Relaxed structures: amorphous Si64H36 at 1.818 g/cm³

A learned potential made each cell by melting and quenching, and DFT then relaxed it at 0 K.

A cell of the glass, at a fixed density (H48Si85), relaxed in r2SCAN+rVV10:
133
Lattice="13.0543 0 0 0 13.0543 0 0 0 13.0543" pbc="T T T"
H 11.036 1.096 0.006
H 4.867 4.914 0.031
H 5.69 9.667 0.173
Si 6.909 10.492 0.165
Si 6.153 12.704 0.327
H 6.118 7.52 0.518
H 12.556 3.057 0.637
H 1.864 7.662 0.75
H 3.686 10.796 0.683
H 1.42 1.311 0.786
Si 3.766 5.607 0.775
H 11.547 10.017 0.819
Si 12.036 8.608 0.895
Si 3.918 12.265 0.867
Si 0.432 4.142 1.056
H 4.103 8.789 1.114
Si 4.909 7.572 1.396
H 9.361 9.178 1.429
Si 6.958 2.853 1.563
Si 4.658 2.424 1.697
Si 9.473 12.262 1.848
H 10.742 5.099 1.908
Si 9.472 6.143 1.858
Si 8.375 10.185 1.949
Si 7.562 0.584 2.034
Si 1.321 1.152 2.268
Si 12.19 5.539 2.42
H 13.032 0.553 2.508
Si 3.557 4.229 2.639
H 9.705 3.27 2.72
Si 8.497 4.164 2.728
Si 1.42 3.364 3.015
H 1.402 9.971 2.999
Si 3.137 12.906 2.973
Si 12.174 7.752 3.131
H 12.206 11.304 3.098
Si 5.766 7.871 3.617
Si 10.924 11.856 3.631
Si 4.661 1.369 3.777
Si 9.86 7.483 3.757
H 2.639 11.779 3.809
Si 7.904 8.932 3.947
H 4.941 10.843 3.998
H 11.604 3.043 4.074
Si 12.579 4.158 4.235
Si 6.811 0.702 4.3
Si 1.981 9.655 4.344
H 10.285 10.737 4.398
Si 4.353 9.612 4.633
H 12.602 1.195 4.717
Si 4.131 4.779 4.806
Si 8.08 4.741 4.938
Si 0.947 7.635 4.894
Si 6.085 5.976 4.981
Si 11.456 0.401 5.216
Si 7.812 2.464 5.589
Si 4.169 2.614 5.681
Si 9.817 6.208 5.721
H 1.072 1.872 5.861
Si 2.478 6.037 5.865
H 1.894 12.406 6.036
Si 11.918 5.239 6.221
H 4.537 12.587 6.192
Si 1.57 10.966 6.285
H 12.025 12.603 6.307
Si 9.946 1.777 6.365
H 10.626 3.106 6.439
Si 7.459 9.053 6.365
H 9.124 12.014 6.351
Si 5.999 12.872 6.39
Si 2.148 2.307 6.792
Si 6.042 7.223 6.929
Si 3.625 9.936 6.92
Si 12.96 7.211 6.956
Si 6.025 2.191 7.053
Si 3.73 7.599 7.147
H 11.843 8.166 7.194
Si 9.41 8.053 7.289
Si 1.783 4.458 7.633
Si 6.855 11.015 7.589
H 2.2 1.333 7.917
Si 12.848 10.898 7.915
Si 9.055 11.792 7.851
Si 10.612 10.022 8.035
H 12.345 2.659 8.146
Si 12.455 4.153 8.195
Si 10.065 0.803 8.499
H 4.225 0.667 8.734
Si 6.847 5.992 8.794
Si 5.871 3.783 8.868
Si 4.866 10.588 8.859
Si 0.96 7.231 9.12
Si 9.113 6.655 9.196
Si 12.123 12.832 9.214
Si 3.584 4.595 9.252
Si 3.285 6.971 9.318
H 0.176 0.751 9.464
Si 10.54 4.745 9.59
Si 0.417 9.432 9.651
Si 4.444 12.734 9.83
Si 9.38 2.577 9.953
H 6.121 6.54 9.993
H 6.912 9.606 10.226
Si 11.195 9.574 10.3
Si 4.04 8.922 10.445
H 1.6 2.462 10.52
H 7.416 12.696 10.52
Si 7.058 2.677 10.605
H 3.183 12.697 10.618
H 8.721 11.067 10.693
Si 2.715 3.317 11.031
Si 6.309 0.45 11.115
Si 9.487 8.121 11.076
H 10.057 2.252 11.243
Si 7.976 9.893 11.23
Si 0.477 6.381 11.288
Si 2 9.773 11.331
Si 11.586 11.7 11.255
H 5.013 8.594 11.523
H 3.775 2.438 11.609
Si 11.426 5.425 11.67
H 2.06 11.143 11.892
H 12.874 11.58 12.009
H 8.985 0.283 12.121
H 11.56 4.16 12.428
Si 1.915 4.946 12.482
Si 7.583 3.828 12.579
H 9.073 3.983 12.587
H 7.071 5.234 12.593
Si 0.954 8.199 12.741
Si 10.253 12.906 12.776
H 3.066 12.943 12.907
Si 10.397 7.114 12.963

A cell of the glass, at a fixed density (H48Si86), relaxed in r2SCAN+rVV10:
134
Lattice="13.1043 0 0 0 13.1043 0 0 0 13.1043" pbc="T T T"
Si 9.12 6.289 0.003
Si 1.373 6.513 0.08
Si 10.204 8.379 0.069
H 9.557 12.666 0.143
H 9.956 5.098 0.268
Si 5.148 6.298 0.405
Si 8.265 9.654 0.358
H 12.05 4.419 0.715
H 11.285 11.597 0.803
H 12.387 1.324 0.913
H 3.699 2.196 0.88
H 2.067 12.358 0.888
Si 8.648 11.853 0.986
Si 3.131 5.382 1.117
H 8.153 6.387 1.13
Si 6.72 13.082 1.08
Si 0.712 8.563 1.16
H 3.758 12.831 1.421
H 6.994 1.301 1.72
Si 4.269 9.876 1.72
Si 11.598 8.655 1.923
Si 5.596 7.901 2.133
Si 11.748 10.998 2.083
H 0.104 11.328 2.12
Si 4.863 12.156 2.153
H 9.291 11.681 2.302
H 2.076 0.387 2.534
H 1.547 3.213 2.509
Si 7.641 8.877 2.489
H 3.138 5.197 2.585
H 4.917 2.799 2.824
H 8.674 7.89 2.902
Si 2.179 9.407 2.853
H 5.533 5.05 3.428
H 1.134 5.44 3.415
H 5.123 7.28 3.4
H 10.004 6.433 3.592
H 8.338 0.201 3.777
H 0.174 0.89 3.834
Si 1.367 4.018 3.752
H 12.368 6.344 3.788
H 3.099 6.466 3.765
Si 11.207 7.283 3.775
Si 1.493 0.223 3.889
Si 5.154 3.722 3.972
Si 10.958 11.784 4.091
H 11.555 0.031 4.273
H 0.086 3.593 4.348
Si 2.618 7.71 4.403
Si 7.432 10.281 4.371
Si 4.814 12.875 4.416
H 11.474 2.299 4.5
Si 1.406 11.028 4.488
H 6.144 0.388 4.727
Si 8.745 12.172 4.661
H 6.299 3.184 4.753
Si 3.168 3.622 5.236
Si 3.082 1.178 5.332
Si 12.374 10.455 5.344
Si 5.34 10.741 5.315
H 9.187 5.685 5.577
H 6.043 5.92 5.652
Si 4.291 8.648 5.696
Si 12.001 2.338 5.888
Si 11.467 8.331 5.858
H 0.35 2.001 5.95
H 8.766 3.424 6.269
H 7.578 7.728 6.274
Si 7.839 9.194 6.411
H 8.35 1.422 6.55
Si 1.701 7.145 6.509
Si 9.384 4.712 6.687
Si 5.183 6.616 6.659
Si 8.871 0.042 6.811
Si 1.951 11.238 6.85
H 5.887 3.464 7.02
Si 11.708 4.397 6.968
Si 3.169 5.38 6.989
Si 12.608 6.598 7.007
Si 11.183 0.57 7.224
Si 12.665 11.794 7.219
Si 3.179 0.134 7.42
Si 9.911 9.157 7.41
Si 2.799 9.084 7.452
Si 6.201 10.504 7.463
Si 5.935 2.874 8.392
Si 7.241 12.347 8.388
Si 5.276 0.616 8.506
Si 8.46 5.612 8.608
H 7.386 2.79 8.745
Si 6.258 6.315 8.748
Si 11.231 10.691 8.665
H 0.405 0.447 8.939
Si 4.591 9.594 8.897
Si 9.736 7.492 9.026
Si 1.811 0.931 9.143
Si 12.271 3.626 9.126
H 9.558 2.231 9.167
Si 11.985 6.954 9.232
Si 10.969 1.719 9.251
Si 2.846 5.036 9.372
Si 1.404 3.185 9.734
H 8.678 4.659 9.733
Si 12.522 9.082 9.747
Si 5.102 4.562 9.845
Si 5.9 8.127 10.16
H 9.263 8.119 10.304
Si 3.351 10.633 10.544
Si 1.565 9.15 10.589
Si 7.868 11.714 10.61
Si 11.758 5.205 10.748
Si 10.285 11.557 10.705
Si 4.777 0.724 10.805
Si 2.712 12.798 10.932
H 10.302 5.155 11.032
Si 2.311 6.925 10.996
H 4.507 2.177 11.052
Si 11.068 0.631 11.289
H 7.564 1.574 11.638
Si 6.792 9.805 11.6
Si 11.414 9.715 11.695
Si 4.377 7.618 11.799
Si 6.802 0.307 11.866
H 8.321 6.119 11.863
H 9.969 1.306 12.042
Si 1.204 2.973 12.07
Si 5.384 4.266 12.203
Si 4.5 9.869 12.449
H 6.54 3.372 12.509
Si 0.512 10.089 12.491
Si 12.969 1.052 12.665
Si 12.968 4.815 12.71
Si 1.29 12.318 12.731
Si 3.337 3.348 13.101

A cell of the glass, at a fixed density (H48Si85), relaxed in r2SCAN+rVV10:
133
Lattice="13.0543 0 0 0 13.0543 0 0 0 13.0543" pbc="T T T"
Si 3.32 3.755 0.005
H 2.157 7.842 0.106
Si 7.578 9.44 0.129
Si 12.681 10.883 0.074
H 3.586 5.212 0.173
Si 9.695 6.291 0.177
Si 1.602 0.722 0.522
Si 7.702 3.331 0.533
H 9.752 9.854 0.584
H 4.991 6.906 0.844
Si 4.214 10.272 1.027
Si 12.391 0.859 1.201
H 12.248 7.729 1.215
Si 6.737 0.055 1.323
H 10.517 5.683 1.265
Si 8.013 7.47 1.258
Si 2.489 8.713 1.273
Si 10.81 10.483 1.415
Si 9.571 2.377 1.56
Si 11.835 3.097 1.637
Si 2.851 12.101 1.564
Si 2.556 2.447 1.731
H 0.988 5.31 1.659
Si 6.011 6.445 1.841
Si 1.139 10.547 1.83
Si 7.408 10.896 1.946
H 5.46 0.4 2.022
Si 5.969 4.092 1.974
H 1.41 3.165 2.343
Si 11.696 8.518 2.357
H 8.601 7.913 2.56
Si 8.517 0.69 2.724
H 12.312 3.717 2.905
Si 5.528 10.063 2.991
Si 9.457 11.616 2.959
Si 3.333 0.752 3.093
Si 0.886 5.796 3.062
H 10.718 7.666 3.079
H 12.503 5.995 3.401
Si 2.043 7.765 3.37
Si 12.185 0.492 3.517
Si 5.666 7.811 3.74
Si 0.332 9.364 3.681
Si 7.284 3.711 3.839
H 2.832 3.454 4.135
H 10.241 5.266 4.169
Si 1.353 0.226 4.276
Si 7.209 1.471 4.521
Si 9.642 3.927 4.464
H 6.883 7.77 4.6
H 3.38 11.36 4.647
H 1.425 11.832 4.632
Si 5.027 0.683 4.72
Si 1.755 4.348 4.66
Si 11.304 2.268 4.845
Si 4.857 11.408 4.809
Si 10.9 11.967 4.777
H 9.369 8.395 4.898
Si 3.704 7.4 4.97
Si 12.074 10.07 5.498
H 2.323 10.029 5.591
Si 0.199 3.114 5.846
Si 6.585 4.655 5.89
H 6.536 6.139 6.016
Si 10.244 8.642 6.078
Si 3.039 5.524 6.211
Si 10.367 0.672 6.328
Si 1.59 1.326 6.296
Si 3.103 9.084 6.444
Si 3.901 1.657 6.576
Si 8.632 3.821 6.568
H 10.695 7.333 6.632
Si 8.217 1.542 6.655
Si 4.616 3.893 6.807
Si 5.066 10.24 6.826
H 6.252 9.338 6.927
H 8.942 11.275 7.023
H 12.959 3.923 7.052
H 2.25 6.016 7.375
Si 0.082 10.706 7.477
Si 9.301 10.012 7.736
H 12.339 5.777 7.837
Si 0.618 12.988 7.843
H 0.563 7.738 7.856
H 7.099 12.235 7.904
Si 1.462 8.907 8.09
Si 11.569 0.908 8.332
Si 6.986 0.59 8.423
Si 4.61 0.64 8.521
H 10.028 5.869 8.479
H 5.057 3.828 8.562
Si 9.449 4.491 8.552
Si 4.549 11.405 8.743
H 2.44 3.742 8.792
Si 11.3 10.391 8.857
H 1.507 12.986 9.035
Si 12.554 5.023 9.098
Si 11.208 3.09 9.268
H 3.229 10.947 9.277
H 1.898 8.873 9.513
Si 7.902 9.707 9.613
Si 1.679 4.623 9.732
H 7.319 8.334 9.666
H 11.574 9.219 9.739
H 2.448 5.881 9.946
H 7.532 6.439 9.899
Si 11.181 12.385 9.993
Si 5.539 4.173 10.097
Si 7.743 4.971 10.057
H 12.003 5.874 10.2
H 4.733 5.418 10.261
Si 6.199 11.167 10.381
H 1.045 11.308 10.541
Si 7.454 0.135 10.693
Si 3.669 0.901 10.663
Si 0.098 12.249 11.229
Si 1.445 1.141 11.314
H 4.13 12.701 11.35
Si 10.701 2.996 11.548
H 4.906 8.599 11.538
Si 9.478 12.387 11.527
H 10.412 9.303 11.629
Si 9.135 10.051 11.581
Si 4.834 2.597 11.722
Si 1.368 3.451 11.724
Si 8.901 4.489 12.006
Si 5.518 9.805 12.184
H 10.55 7.22 12.444
H 12.705 9.567 12.399
Si 6.742 1.482 12.483
H 12.329 5.593 12.632
Si 12.415 4.109 12.698
Si 10.443 1.015 12.886

A cell of the glass, at a fixed density (H48Si85), relaxed in r2SCAN+rVV10:
133
Lattice="13.0543 0 0 0 13.0543 0 0 0 13.0543" pbc="T T T"
H 9.129 5.681 0.067
Si 3.085 4.417 0.264
H 1.439 7.348 0.319
Si 1.604 8.826 0.459
Si 6.593 4.161 0.656
Si 3.881 9.282 0.721
Si 5.123 0.7 0.826
Si 7.459 0.801 0.776
H 11.858 3.255 0.775
H 10.438 9.944 0.778
H 6.827 10.19 0.818
H 9.385 7.793 1.035
H 6.344 7.384 1.171
Si 4.665 2.925 1.306
H 4.08 10.657 1.265
Si 9.356 5.094 1.423
H 9.676 2.434 1.49
H 9.977 12.284 1.469
H 12.52 5.424 1.605
H 4.396 8.34 1.738
Si 9.64 9.1 1.712
H 0.863 9.244 1.689
Si 11.539 4.313 1.775
H 2.166 12.845 1.79
Si 8.265 2.793 1.874
Si 6.32 6.117 1.937
Si 7.661 10.286 2.063
Si 8.636 12.391 2.112
H 4.84 13.015 2.1
Si 2.465 4.847 2.509
H 11.881 7.428 2.93
H 11.907 0.35 2.979
Si 2.392 0.556 3.047
Si 3.244 2.747 3.214
Si 4.447 5.894 3.278
Si 8.186 5.906 3.293
H 1.393 7.699 3.477
Si 10.899 8.372 3.53
H 4.03 7.306 3.556
H 0.605 11.62 3.573
H 1.054 0.809 3.66
Si 11.647 3.374 3.943
Si 1.269 6.286 3.924
H 5.35 9.026 3.86
Si 6.491 9.969 4.048
Si 8.134 3.693 4.081
Si 11.311 1.066 4.152
H 12.898 5.969 4.201
Si 9.205 13.048 4.247
H 13.044 3.549 4.453
H 6.842 3.291 4.707
Si 9.222 7.379 4.832
Si 3.629 12.799 4.934
Si 0.301 11.466 5.026
Si 11.657 9.896 5.097
Si 5.772 11.807 5.302
Si 9.672 11.032 5.412
Si 3.351 2.03 5.485
Si 9.999 3.872 5.532
Si 4.78 5.303 5.502
H 3.442 8.362 5.498
Si 8.076 9.297 5.632
Si 2.496 5.709 5.823
Si 7.591 0.179 5.918
Si 12.653 0.449 6.004
H 1.93 4.345 6.004
H 5.911 7.984 6.128
Si 2.268 11.308 6.19
H 10.073 2.709 6.474
Si 9.828 5.976 6.633
Si 3.393 9.334 6.631
Si 1.336 1.956 6.685
Si 4.855 3.305 6.673
Si 5.914 6.737 6.935
H 12.926 4.933 6.989
H 2.119 6.481 7.037
Si 6.706 1.917 7.133
Si 11.553 9.039 7.21
Si 5.394 10.451 7.223
Si 9.246 12.228 7.374
H 7.895 2.642 7.651
Si 0.297 3.746 7.802
Si 11.607 6.925 7.798
H 7.6 4.403 7.905
Si 7.843 5.881 7.935
Si 7.252 9.162 7.888
Si 11.427 12.919 7.947
Si 2.21 11.985 8.45
H 12.098 3.252 8.45
Si 2.22 8.584 8.532
Si 11.987 10.743 8.689
Si 1.93 1.163 8.847
Si 4.128 4.169 8.755
Si 4.503 11.923 8.787
Si 5.879 0.795 8.997
Si 4.962 6.352 9.046
Si 8.415 10.859 9.055
H 0.591 1.583 9.355
Si 1.875 4.478 9.415
H 9.23 2.855 9.581
Si 1.071 10.316 9.571
Si 1.496 6.745 9.787
Si 12.192 6.856 10.069
Si 11.826 0.604 10.165
Si 5.13 2.669 10.249
Si 7.011 6.108 10.166
Si 3.569 7.816 10.238
Si 7.13 12.373 10.33
Si 10.344 10.448 10.361
H 11.812 2.063 10.46
H 0.051 13.046 10.638
H 11.742 5.603 10.759
Si 3.138 1.644 10.877
H 7.984 9.072 10.853
Si 5.118 11.306 10.942
Si 8.805 2.771 11.009
Si 6.824 3.998 11.331
Si 11.524 8.697 11.372
Si 7.107 8.05 11.485
Si 1.813 3.43 11.577
Si 10.482 12.445 11.615
Si 4.953 9.06 11.695
Si 8.488 0.571 11.751
H 9.89 3.389 11.832
Si 0.453 9.923 11.806
H 0.435 3.094 12.036
Si 3.814 12.831 12.154
H 0.093 11.25 12.384
H 10.986 8.025 12.587
H 3.874 5.565 12.754
H 7.731 7.776 12.8
H 2.647 12.152 12.79
H 11.27 12.374 12.877

A cell of the glass, at a fixed density (H48Si86), relaxed in r2SCAN+rVV10:
134
Lattice="13.1043 0 0 0 13.1043 0 0 0 13.1043" pbc="T T T"
H 1.854 1.837 0.064
Si 4.701 10.437 0.077
Si 5.492 8.178 0.173
Si 6.71 11.818 0.246
Si 1.3 10.805 0.379
Si 8.543 10.414 0.962
Si 12.377 9.88 1.065
Si 6.165 0.887 1.177
Si 8.801 6.12 1.243
H 4.606 7.502 1.169
Si 7.641 8.191 1.183
Si 12.076 1.17 1.32
H 11.149 2.352 1.279
H 2.414 4.937 1.348
Si 1.151 2.028 1.368
H 5.838 5.116 1.373
Si 0.537 7.882 1.354
Si 12.543 5.827 1.471
Si 7.763 2.488 1.826
Si 1.17 4.331 1.927
Si 3.041 10.579 1.892
Si 7.075 4.738 2.124
H 4.644 3.21 2.216
Si 4.644 1.79 2.689
Si 10.622 6.008 2.853
Si 2.176 8.604 2.91
Si 11.656 10.881 2.999
Si 2.461 1.164 3.132
Si 9.302 11.019 3.082
H 4.567 6.466 3.248
Si 11.871 0.057 3.347
Si 7.206 7.967 3.451
H 5.296 10.374 3.563
Si 3.143 12.102 3.707
Si 8.862 2.188 3.811
H 4.603 12.381 3.897
H 5.355 1.772 4.002
Si 9.654 0.027 4.091
Si 3.886 7.511 4.061
H 12.972 0.52 4.243
Si 10.346 4.005 4.231
Si 1.211 4.453 4.222
Si 7.061 5.749 4.245
Si 5.517 9.187 4.436
Si 10.676 7.84 4.548
Si 8.79 9.236 4.519
H 1.659 5.808 4.646
H 7.786 2.408 4.829
Si 12.146 9.653 4.876
Si 2.318 2.575 4.995
Si 1.287 9.185 4.985
H 5.824 5.548 5.061
H 3.443 6.874 5.328
Si 12.387 3.797 5.405
H 3.667 2.837 5.554
Si 8.813 5.047 5.645
Si 2.619 10.922 5.737
H 3.957 0.572 5.769
H 1.483 7.975 5.824
H 3.975 10.312 5.979
Si 7.137 9.722 6.161
Si 9.634 12.53 6.335
Si 0.514 2.009 6.379
Si 10.356 6.587 6.456
H 0.388 6.524 6.635
Si 11.521 11.166 6.595
H 8.16 4.164 6.653
H 2.806 4.774 6.913
Si 12.374 5.587 6.948
H 10.048 0.705 6.979
H 7.18 6.653 7.025
Si 13.019 12.943 7.087
H 6.747 1.506 7.188
Si 3.945 0.508 7.257
Si 7.747 11.653 7.473
H 10.023 3.862 7.697
Si 7.395 7.987 7.662
H 1.33 8.77 7.718
Si 2.098 12.192 7.676
H 3.756 1.901 7.765
Si 6.194 0.295 7.882
Si 9.739 8.068 8.074
Si 3.035 5.196 8.321
H 5.224 10.844 8.281
H 3.112 6.682 8.351
Si 11.388 9.727 8.433
H 3.535 9.187 8.52
H 8.955 1.204 8.741
Si 0.852 2.246 8.695
H 4.341 4.64 8.778
Si 0.551 9.269 8.88
H 1.95 1.292 8.983
Si 12.198 0.789 9.08
Si 10.325 3.889 9.162
Si 12.311 5.13 9.226
Si 4.635 9.88 9.259
Si 10.095 1.628 9.607
Si 1.325 4.282 9.645
Si 6.212 8.224 9.674
Si 8.553 11.208 9.731
Si 1.528 11.214 9.804
H 7.422 4.978 10.025
Si 6.096 0.872 10.162
H 6.302 2.348 10.268
Si 9.663 7.403 10.261
H 2.92 0.968 10.394
Si 8.845 5.241 10.359
H 1.676 6.729 10.384
Si 10.799 10.876 10.374
Si 0.725 7.846 10.666
Si 8.091 9.113 10.675
Si 12.641 12.328 10.683
Si 11.833 6.762 10.836
Si 3.631 11.048 11.031
Si 4.034 0.246 11.065
H 1.72 4.155 11.079
H 3.895 6.485 11.051
Si 5.313 6.849 11.335
Si 7.644 12.684 11.331
H 6.056 5.59 11.608
Si 9.572 0.878 11.755
H 7.451 2.886 12.114
H 12.563 3.931 12.072
H 7.808 9.42 12.104
H 3.901 0.58 12.511
Si 9.535 4.821 12.542
Si 11.803 5.149 12.496
H 3.101 8.26 12.488
Si 1.672 8.681 12.576
H 1.393 12.08 12.715
Si 11.432 12.854 12.656
Si 10.596 10.617 12.785
Si 8.733 2.709 12.875
H 5.786 1.569 13.011

A cell of the glass, at a fixed density (H48Si85), relaxed in r2SCAN+rVV10:
133
Lattice="13.0543 0 0 0 13.0543 0 0 0 13.0543" pbc="T T T"
Si 9.982 7.806 0.034
Si 6.565 9.938 0.342
Si 0.569 7.123 0.374
Si 10.143 11.72 0.402
Si 8.306 1.746 0.683
H 11.31 10.807 0.666
Si 6.433 0.286 0.877
Si 12.573 1.626 0.949
Si 2.687 4.4 0.93
H 0.292 0.356 0.991
Si 4.445 9.106 1.011
H 10.975 3.163 1.068
Si 10.558 4.571 1.197
H 13.009 6.047 1.186
Si 10.379 0.774 1.327
H 1.249 8.056 1.328
Si 2.882 10.796 1.352
Si 4.76 1.734 1.5
Si 6.067 3.743 1.604
Si 8.323 10.816 1.675
H 9.187 4.576 1.763
H 3.631 12.006 1.804
Si 7.149 7.184 1.946
Si 0.951 3.142 2.151
H 11.478 5.199 2.162
H 7.64 5.802 2.201
Si 4.327 5.146 2.444
Si 10.492 7.89 2.357
H 1.963 10.371 2.434
Si 4.906 7.421 2.531
H 11.973 7.883 2.485
H 0.043 11.913 2.499
H 1.769 0.221 2.641
Si 6.925 12.238 2.836
H 7.888 8.046 2.898
H 0.209 4.094 3.023
H 9.986 6.677 3.034
H 13.013 9.631 3.23
Si 9.454 9.719 3.368
H 5.893 11.345 3.445
Si 1.862 1.429 3.509
Si 7.25 3.063 3.498
Si 10.07 0.477 3.59
Si 12.9 11.038 3.682
Si 4.158 1.379 3.757
H 4.794 7.907 3.938
H 8.302 3.994 4.024
H 4.459 13.013 4.111
Si 7.848 0.87 4.158
H 8.489 9.292 4.424
Si 10.701 11.434 4.357
H 11.046 3.329 4.689
H 8.4 6.656 4.739
H 0.922 11.3 4.677
Si 4.446 4.906 4.803
Si 11.265 1.874 4.942
Si 5.463 2.83 5.048
H 10.595 5.655 5.077
H 5.431 5.945 5.22
Si 0.419 1.283 5.343
H 1.251 4.312 5.379
H 3.148 5.232 5.443
H 12.517 8.976 5.383
H 6.371 9.076 5.739
Si 9.405 6.235 5.755
H 12.978 6.151 6.109
Si 6.885 1.398 6.304
Si 1.058 3.252 6.4
H 3.356 0.609 6.598
H 6.865 4.75 6.631
Si 10.14 11.787 6.608
Si 10.335 1.112 6.941
Si 12.249 8.854 6.854
H 5.809 11.085 6.924
H 6.218 0.242 6.975
H 1.927 7.117 6.997
Si 8.273 4.717 7.148
Si 10.041 8.092 7.085
Si 6.491 9.765 7.058
H 2.336 3.055 7.156
H 11.215 4.164 7.221
Si 0.478 6.909 7.276
Si 0.408 12.973 7.306
H 4.011 8.138 7.528
Si 8.783 10.056 7.484
Si 8.558 2.431 7.638
H 3.651 5.099 7.576
Si 12.083 11.079 7.693
H 3.232 11.512 7.658
Si 2.696 12.903 7.702
Si 12.432 3.669 7.946
H 1.555 9.834 8.285
H 5.987 2.215 8.441
Si 12.04 1.411 8.486
Si 5.106 8.491 8.492
Si 4.09 4.808 8.972
Si 0.169 5.489 9.172
Si 8.042 5.816 9.202
H 7.495 12.232 9.215
Si 4.827 2.589 9.297
Si 9.713 7.462 9.333
Si 5.808 6.444 9.429
H 1.544 7.728 9.459
Si 1.748 9.197 9.619
Si 3.29 0.803 9.745
Si 9.31 9.766 9.774
Si 8.945 2.51 10.012
Si 11.451 10.858 9.954
Si 2.128 4.743 10.348
Si 3.938 9.504 10.293
Si 10.976 1.434 10.549
Si 11.607 6.576 10.508
Si 7.963 11.71 10.546
Si 1.916 2.346 11.035
Si 8.529 4.553 11.126
Si 3.942 11.809 11.056
Si 0.269 10.094 11.198
Si 10.149 12.382 11.166
Si 5.496 2.723 11.492
Si 7.566 1.529 11.621
Si 5.978 6.685 11.735
Si 12.716 2.373 11.818
H 12.518 3.859 11.855
Si 4.021 7.882 12.13
Si 12.126 8.255 12.06
Si 6.116 11.846 12.11
Si 10.316 5.611 12.206
Si 2.354 6.107 12.318
Si 6.564 4.529 12.447
Si 1.928 11.477 12.36
H 1.383 12.852 12.525
Si 3.515 2.556 12.781
Si 7.628 7.988 12.808
